Trigonal PdPtFeTe6 from first principles

This crystal was modelled from Pd2NiTe6 (P-31m; itself a constructed crystal) by replacing 50% of the Pd by Pt in an ordered pattern, then replacing Ni by Fe.

How was it computed?
Structure relaxed by PBEsol in the program VASP. Also run on that structure: the hybrid HSE06 (VASP) and r2SCAN (GPAW). Relaxed separately: the machine-learned potential MACE-MPA-0.

Computing times, on virtual CPUs of a shared Intel Xeon server
Method | k-points | One run
PBEsol (VASP) | 6×6×7 | not given
r2SCAN (GPAW) | 6×6×7 | 7.5 min on 8 CPUs
MS-B86bl (VASP) | 6×6×7 | not given
HSEsol (VASP) | 3×3×4 | not given
HSE06 (VASP) | 6×6×6 | not given
MACE-MPA-0 | n/a | under 1 s on 1 CPU
PBEsol+DMFT (w2dynamics) | 6×6×6 | not given
One run is the wall time to compute the 9-atom cell from scratch, at fixed geometry with those k-points, plus any analysis of its bands, orbitals and charges, which differs between methods. HSE06 (VASP) takes its exact exchange from every second k-point along each axis. DMFT's k-points and times are for primitive cells, which can have fewer atoms, and one run covers its bands and all the iterations of its loop.

HSE06 tends to make a metal's bands too wide and its moments too large, so a GGA is often nearer to measurement. The density of states is a broadened average over interpolated bands, and can be 20% or more from the value at the Fermi level itself. The spins were started parallel, and another order may lie lower.

Where are the atoms?
Trigonal, P312 (No. 149), with a = 6.814 Å, c = 5.214 Å
Fe 1a (0, 0, 0)
Pt 1c (1/3, 2/3, 0)
Pd 1e (2/3, 1/3, 0)
Te 6l (0.0016, 0.3165, 0.257)

What does the calculation predict?
Property | Method and value
Formation energy (eV/atom) | PBEsol gives −0.306, MACE-MPA-0 gives −0.300
Spin moment per atom (μB) | PBEsol gives 0.05, HSE06 gives 0.00, r2SCAN gives 0.08
Volume per atom (Å³) | PBEsol gives 23.30, MACE-MPA-0 gives 25.66
Bulk modulus (GPa) | MACE-MPA-0 gives 43
Density of states at E_F (states/eV per atom) | PBEsol gives 0.62, HSE06 gives 0.36, r2SCAN gives 0.54

It has no band gap in PBEsol, and the states at the Fermi level are mainly Fe d and Te p. It has none in HSE06 either. Dynamical mean-field theory (PBEsol+DMFT in w2dynamics; U = 6.6 eV and J = 0.82 eV on Fe d; U = 5.1 eV and J = 0.7 eV on Pd d; a static U of 2 eV on Te p) describes the paramagnet at 600 K. Such results depend on U and J, and some true Mott insulators stay metals. The paramagnet is a Fermi liquid. It has a mass enhancement of 1.3 and no large unscreened d moment.

What is known of its stability?
At 0 K, MACE-MPA-0 finds no imaginary vibration in a supercell of 72 atoms.